Relaxed structures: Fm-3m Al(100) on I4/mmm WSi2(001)

13 cells of Al(100) on 10 of WSi2(001), with [051] along [130]; the film is strained by −0.1% and −0.1% in the plane and +0.2% along its normal. The learned potential PET-MAD placed the film on the substrate, for up to three pairs of terminations. DFT then relaxed up to 6 Å on each side of the interface, with the rest of the substrate held and the rest of the film rigid, and the same atoms of each slab alone.

The interface (Al78Si60W30), relaxed in r2SCAN+rVV10:
168
Lattice="3.2036 9.6108 0 -9.6108 3.2036 0 0 0 35.84" pbc="T T F"
Si -4.8 1.6 6.737
Si -1.596 1.6 6.737
Si -8.003 4.804 6.737
Si -4.8 4.804 6.737
Si -1.596 4.804 6.737
Si -8.003 8.007 6.737
Si -4.8 8.007 6.737
Si -1.596 8.007 6.737
Si 1.607 8.007 6.737
Si -4.8 11.211 6.737
W -9.608 3.203 8.014
W -6.405 3.203 8.014
W -3.201 3.203 8.014
W 0.003 3.203 8.014
W -6.405 6.407 8.014
W -3.201 6.407 8.014
W 0.003 6.406 8.014
W -6.405 9.61 8.014
W -3.201 9.61 8.014
W 0.003 9.61 8.014
Si -4.802 1.6 9.264
Si -1.598 1.6 9.264
Si -8.005 4.804 9.264
Si -4.802 4.804 9.264
Si -1.598 4.804 9.264
Si -8.005 8.007 9.264
Si -4.802 8.007 9.264
Si -1.598 8.007 9.264
Si 1.605 8.007 9.264
Si -4.802 11.211 9.264
Si -9.61 3.203 10.569
Si -6.406 3.203 10.569
Si -3.202 3.203 10.569
Si 0.001 3.203 10.569
Si -6.406 6.406 10.569
Si -3.202 6.406 10.569
Si 0.001 6.406 10.569
Si -6.406 9.61 10.569
Si -3.202 9.61 10.569
Si 0.001 9.61 10.569
W -4.805 1.602 11.859
W -1.602 1.602 11.859
W -8.009 4.805 11.859
W -4.805 4.805 11.859
W -1.602 4.805 11.859
W 1.602 4.805 11.859
W -4.805 8.009 11.859
W -1.602 8.009 11.859
W 1.602 8.009 11.859
W -4.805 11.213 11.859
Si -6.41 3.204 13.17
Si -3.204 3.204 13.169
Si 0.002 3.203 13.171
Si -6.403 6.41 13.17
Si -3.204 6.41 13.17
Si 0.002 6.402 13.171
Si -6.408 9.611 13.17
Si -3.207 9.615 13.17
Si -0.001 9.608 13.17
Si 3.199 9.608 13.171
Si -4.805 1.609 14.459
Si -1.61 1.602 14.46
Si -8.01 4.803 14.464
Si -4.798 4.803 14.46
Si -1.604 4.795 14.46
Si 1.6 4.801 14.478
Si -4.803 8.007 14.478
Si -1.602 8.008 14.463
Si 1.598 8.01 14.477
Si -4.805 11.215 14.477
W -6.411 3.216 15.735
W -3.204 3.201 15.716
W 0.005 3.186 15.739
W -3.19 6.412 15.738
W -0.016 9.606 15.736
W -6.38 6.41 15.76
W 0.003 6.377 15.76
W -6.409 9.61 15.773
W -3.209 9.637 15.759
W 3.174 9.605 15.761
Si -1.611 1.569 17.011
Si -8.004 4.803 16.994
Si -4.793 4.84 17.01
Si -1.569 4.793 17.01
Si 1.547 7.95 17.04
Si -7.955 7.959 17.043
Si -1.603 8.008 16.993
Si -4.761 8.064 17.041
Si -1.638 11.22 17.011
Si -4.862 11.259 17.039
Al -6.426 9.608 18.725
Al 0.306 5.818 18.867
Al -5.853 6.728 18.86
Al 2.6 9.287 18.864
Al -3.554 10.185 18.877
Al -7.511 3.375 19.006
Al -8.568 6.222 18.994
Al -3.045 7.475 18.993
Al -0.197 8.526 19.009
Al -2.263 4.879 19.35
Al -4.197 1.508 19.363
Al -1.548 2.228 19.362
Al -4.916 4.16 19.352
Al 1.496 7.385 20.938
Al -7.423 7.92 20.931
Al -4.753 8.613 20.933
Al -5.448 11.284 20.937
Al 0.275 1.206 21.074
Al -6 2.389 21.137
Al -0.465 4.003 21.134
Al -6.736 5.189 21.07
Al -4.037 5.963 21.131
Al -1.24 6.697 21.071
Al -2.019 9.297 21.074
Al 0.781 10.038 21.139
Al -3.236 3.198 21.272
Al -6.435 9.601 23.029
Al -4.229 1.432 23.139
Al -1.471 2.2 23.139
Al -7.676 3.427 23.117
Al -4.995 4.194 23.14
Al -2.235 4.957 23.14
Al 0.492 5.69 23.087
Al -8.398 6.169 23.115
Al -5.727 6.919 23.085
Al -3.002 7.638 23.115
Al -0.259 8.36 23.117
Al 2.467 9.082 23.09
Al -3.753 10.31 23.088
Al 0.218 1.224 25.12
Al -5.943 2.456 25.12
Al -3.232 3.195 25.12
Al -0.522 3.934 25.12
Al -6.682 5.167 25.12
Al -3.972 5.906 25.12
Al -1.261 6.645 25.12
Al 1.45 7.384 25.12
Al -7.422 7.877 25.12
Al -4.711 8.617 25.12
Al -2 9.356 25.12
Al 0.711 10.095 25.12
Al -5.45 11.327 25.12
Al -4.221 1.469 27.135
Al -1.51 2.208 27.135
Al -7.671 3.44 27.135
Al -4.96 4.18 27.135
Al -2.25 4.919 27.135
Al 0.461 5.658 27.135
Al -8.411 6.151 27.135
Al -5.7 6.89 27.135
Al -2.989 7.63 27.135
Al -0.278 8.369 27.135
Al 2.433 9.108 27.135
Al -6.439 9.601 27.135
Al -3.728 10.34 27.135
Al 0.215 1.222 29.166
Al -5.946 2.454 29.166
Al -3.235 3.193 29.166
Al -0.524 3.932 29.166
Al -6.685 5.165 29.166
Al -3.974 5.904 29.166
Al -1.264 6.643 29.166
Al 1.447 7.382 29.166
Al -7.424 7.875 29.166
Al -4.713 8.614 29.166
Al -2.003 9.354 29.166
Al 0.708 10.093 29.166
Al -5.453 11.325 29.166

The strained slab of Fm-3m Al(100) alone (Al78), relaxed in r2SCAN+rVV10:
78
Lattice="3.2036 9.6108 0 -9.6108 3.2036 0 0 0 24" pbc="T T F"
Al -4.221 1.471 7.058
Al -1.51 2.21 7.058
Al -7.671 3.442 7.058
Al -4.96 4.181 7.058
Al -2.249 4.921 7.058
Al 0.461 5.66 7.058
Al -8.41 6.153 7.058
Al -5.699 6.892 7.058
Al -2.989 7.631 7.058
Al -0.278 8.371 7.058
Al 2.433 9.11 7.058
Al -6.439 9.603 7.058
Al -3.728 10.342 7.058
Al 0.215 1.224 9.057
Al -5.946 2.457 9.057
Al -3.235 3.196 9.057
Al -0.524 3.935 9.057
Al -6.685 5.167 9.057
Al -3.974 5.907 9.057
Al -1.264 6.646 9.057
Al 1.447 7.385 9.057
Al -7.424 7.878 9.057
Al -4.714 8.617 9.057
Al -2.003 9.357 9.057
Al 0.708 10.096 9.057
Al -5.453 11.328 9.057
Al -4.22 1.471 11.045
Al -1.51 2.21 11.045
Al -7.67 3.442 11.045
Al -4.96 4.182 11.045
Al -2.249 4.921 11.045
Al 0.462 5.66 11.045
Al -8.41 6.153 11.045
Al -5.699 6.892 11.045
Al -2.988 7.632 11.045
Al -0.277 8.371 11.045
Al 2.433 9.11 11.045
Al -6.438 9.603 11.045
Al -3.728 10.342 11.045
Al 0.216 1.225 13.011
Al -5.945 2.457 13.011
Al -3.234 3.196 13.011
Al -0.524 3.935 13.011
Al -6.684 5.168 13.011
Al -3.974 5.907 13.011
Al -1.263 6.646 13.011
Al 1.448 7.385 13.011
Al -7.424 7.878 13.011
Al -4.713 8.618 13.011
Al -2.002 9.357 13.011
Al 0.709 10.096 13.011
Al -5.452 11.328 13.011
Al -4.223 1.47 15.027
Al -1.513 2.209 15.027
Al -7.673 3.441 15.027
Al -4.963 4.181 15.027
Al -2.252 4.92 15.027
Al 0.459 5.659 15.027
Al -8.413 6.152 15.027
Al -5.702 6.891 15.027
Al -2.991 7.631 15.027
Al -0.28 8.37 15.027
Al 2.43 9.109 15.027
Al -6.441 9.602 15.027
Al -3.73 10.341 15.027
Al 0.213 1.223 17.057
Al -5.948 2.455 17.057
Al -3.237 3.194 17.057
Al -0.526 3.933 17.057
Al -6.687 5.165 17.057
Al -3.976 5.905 17.057
Al -1.266 6.644 17.057
Al 1.445 7.383 17.057
Al -7.426 7.876 17.057
Al -4.716 8.616 17.057
Al -2.005 9.355 17.057
Al 0.706 10.094 17.057
Al -5.455 11.326 17.057
